Relaxed surfaces of RhRu3Si4 (Im-3m)

Miller indices refer to the conventional cell with roughly a = 5.8 Å. A slab's termination, or an adsorbate's site, needn't be the most stable one. Unless it was free, the lattice is the bulk crystal's, which may come from another functional.

A (110) slab (3 Rh, 9 Ru and 12 Si atoms), relaxed in r2SCAN with the first 8 atoms held:
24
Lattice="5.0666 0 0 -1.6889 4.7768 0 0 0 24.7622" pbc="T T F"
Rh 0 0 11.347
Si 2.533 0 11.347
Si -0.844 2.388 11.347
Ru 1.689 2.388 11.347
Si 0.844 1.194 13.415
Ru 3.378 1.194 13.415
Ru 0 3.583 13.415
Si 2.533 3.583 13.415
Si 2.533 0 7.134
Si -0.844 2.388 7.134
Ru 0 0 7.329
Rh 1.689 2.388 7.32
Si 0.848 1.199 9.219
Si 2.53 3.578 9.219
Ru 3.379 1.194 9.35
Ru -0.001 3.583 9.35
Ru 0 0 15.416
Rh 1.689 2.388 15.389
Si 2.533 0 15.531
Si -0.844 2.388 15.531
Ru 3.34 1.221 17.418
Ru 0.038 3.556 17.418
Si 0.771 1.091 17.683
Si 2.607 3.686 17.683

A (100) slab (4 Rh, 12 Ru and 16 Si atoms), relaxed in r2SCAN:
32
Lattice="5.8504 0 0 0 5.8504 0 0 0 26.1208" pbc="T T F"
Si 4.349 1.501 7.521
Si 1.501 4.349 7.521
Rh 0 0 8.685
Ru 2.925 0 8.742
Ru 0 2.925 8.742
Ru 2.925 2.925 8.8
Si 1.444 1.444 9.952
Si 4.406 4.406 9.952
Si 4.401 1.45 10.164
Si 1.45 4.401 10.164
Ru 0 0 11.601
Ru 2.925 0 11.62
Ru 0 2.925 11.62
Rh 2.925 2.925 11.648
Si 1.463 1.463 13.021
Si 4.387 4.387 13.021
Si 4.388 1.462 13.1
Si 1.462 4.388 13.1
Rh 0 0 14.472
Ru 2.925 0 14.501
Ru 0 2.925 14.501
Ru 2.925 2.925 14.52
Si 1.476 1.476 15.957
Si 4.375 4.375 15.957
Si 4.37 1.481 16.169
Si 1.481 4.37 16.169
Ru 0 0 17.32
Ru 2.925 0 17.379
Ru 0 2.925 17.379
Rh 2.925 2.925 17.435
Si 1.424 1.424 18.599
Si 4.426 4.426 18.599

A (211) slab (5 Rh, 15 Ru and 20 Si atoms), relaxed in r2SCAN:
40
Lattice="5.0666 0 0 0 8.2737 0 0 0 26.3621" pbc="T T F"
Si 4.225 2.015 7.339
Ru 1.729 2.081 7.461
Si 2.537 0.025 8.361
Si 2.505 4.107 8.432
Rh 5.012 4.112 8.525
Ru 5.054 0.045 8.568
Si 1.009 6.198 8.722
Si 0.82 2.082 9.634
Ru 3.254 6.21 9.599
Ru 3.37 2.081 9.74
Si 4.221 4.196 10.761
Si 4.227 8.226 10.785
Rh 1.695 0.001 10.871
Ru 1.682 4.129 10.876
Si 2.486 6.21 11.923
Ru 0.003 2.066 12.014
Si 2.506 2.072 12.003
Ru 4.991 6.199 12.083
Ru 3.378 0.031 13.181
Si 0.844 4.135 13.181
Rh 3.378 4.11 13.181
Si 0.844 8.268 13.181
Ru 1.685 2.066 14.348
Ru 1.764 6.199 14.279
Si 4.249 2.072 14.359
Si 4.269 6.21 14.439
Rh 5.06 0.001 15.492
Ru 0.007 4.129 15.487
Si 2.534 4.196 15.601
Si 2.528 8.226 15.577
Ru 3.385 2.081 16.622
Si 0.869 2.082 16.729
Ru 3.501 6.21 16.763
Si 0.68 6.198 17.64
Ru 1.701 0.045 17.794
Rh 1.743 4.112 17.837
Si 4.251 4.107 17.93
Si 4.218 0.025 18.001
Ru 5.027 2.081 18.901
Si 2.531 2.015 19.023

A (321) slab (7 Rh, 21 Ru and 28 Si atoms), relaxed in r2SCAN with the first 20 atoms held:
56
Lattice="5.0666 0 0 -1.6889 12.6384 0 0 0 25.3651" pbc="T T F"
Rh 0 2.708 11.119
Si 2.533 2.708 11.119
Si -0.844 9.027 11.119
Ru 1.689 9.027 11.119
Si 0.844 0.451 11.901
Ru 3.378 0.451 11.901
Ru 0 6.771 11.901
Si 2.533 6.771 11.901
Si 0.844 4.514 12.683
Ru 3.378 4.514 12.683
Rh 0 10.833 12.683
Si 2.533 10.833 12.683
Ru 1.689 2.257 13.464
Si 4.222 2.257 13.464
Si 0.844 8.576 13.464
Ru 3.378 8.576 13.464
Ru 0 0 14.246
Si 2.533 0 14.246
Si -0.844 6.319 14.246
Rh 1.689 6.319 14.246
Si 2.524 1.295 7.343
Ru -0.002 1.2 7.402
Si -0.897 11.663 7.947
Si 2.504 5.338 8.105
Rh 1.62 11.666 8.125
Si 0.949 3.211 8.173
Ru -0.008 5.375 8.182
Si 2.491 9.457 8.708
Ru 3.29 3.129 8.842
Ru -0.072 9.514 8.898
Si 0.824 7.254 9.358
Si 4.203 0.858 9.545
Rh 3.299 7.273 9.583
Ru 1.669 0.879 9.662
Si 4.24 4.967 10.327
Si 0.805 11.276 10.298
Ru 1.714 4.996 10.428
Ru 3.349 11.292 10.428
Ru 0.037 4.043 14.946
Ru 1.656 10.397 14.941
Si 2.591 4.084 15.029
Si -0.861 10.369 15.027
Rh 3.378 1.795 15.691
Si 0.857 1.872 15.81
Ru 0.098 8.099 15.766
Si 2.54 8.1 16.081
Ru 3.446 5.845 16.444
Ru 0.047 12.236 16.535
Si 0.875 5.914 16.719
Si 2.486 12.22 16.931
Ru 1.823 3.676 17.208
Si 0.819 10.001 17.234
Rh 3.362 10.023 17.162
Si 4.451 3.878 17.49
Ru -0.054 1.579 17.928
Si 2.467 1.405 18.026
